Relaxed crystal structures

GaBO3 (R-3c), relaxed in r2SCAN:
{"group": "R-3c", "cell": {"a": 4.656, "c": 11.783}, "sites": [["B", "6b", 0, 0, 0], ["Ga", "6a", 0, 0, 0.25], ["O", "18e", 0.3939, 0, 0.25]]}

GaSiO3 (P43212), relaxed in r2SCAN:
{"group": "P4_32_12", "cell": {"a": 5.214, "c": 22.697}, "sites": [["Ga", "4a", 0.2068, 0.2068, 0], ["Ga", "4a", 0.7918, 0.7918, 0], ["Si", "8b", 0.1919, 0.254, 0.8361], ["O", "8b", 0.0139, 0.7182, 0.6341], ["O", "8b", 0.0979, 0.7598, 0.3138], ["O", "8b", 0.1242, 0.8248, 0.9701]]}
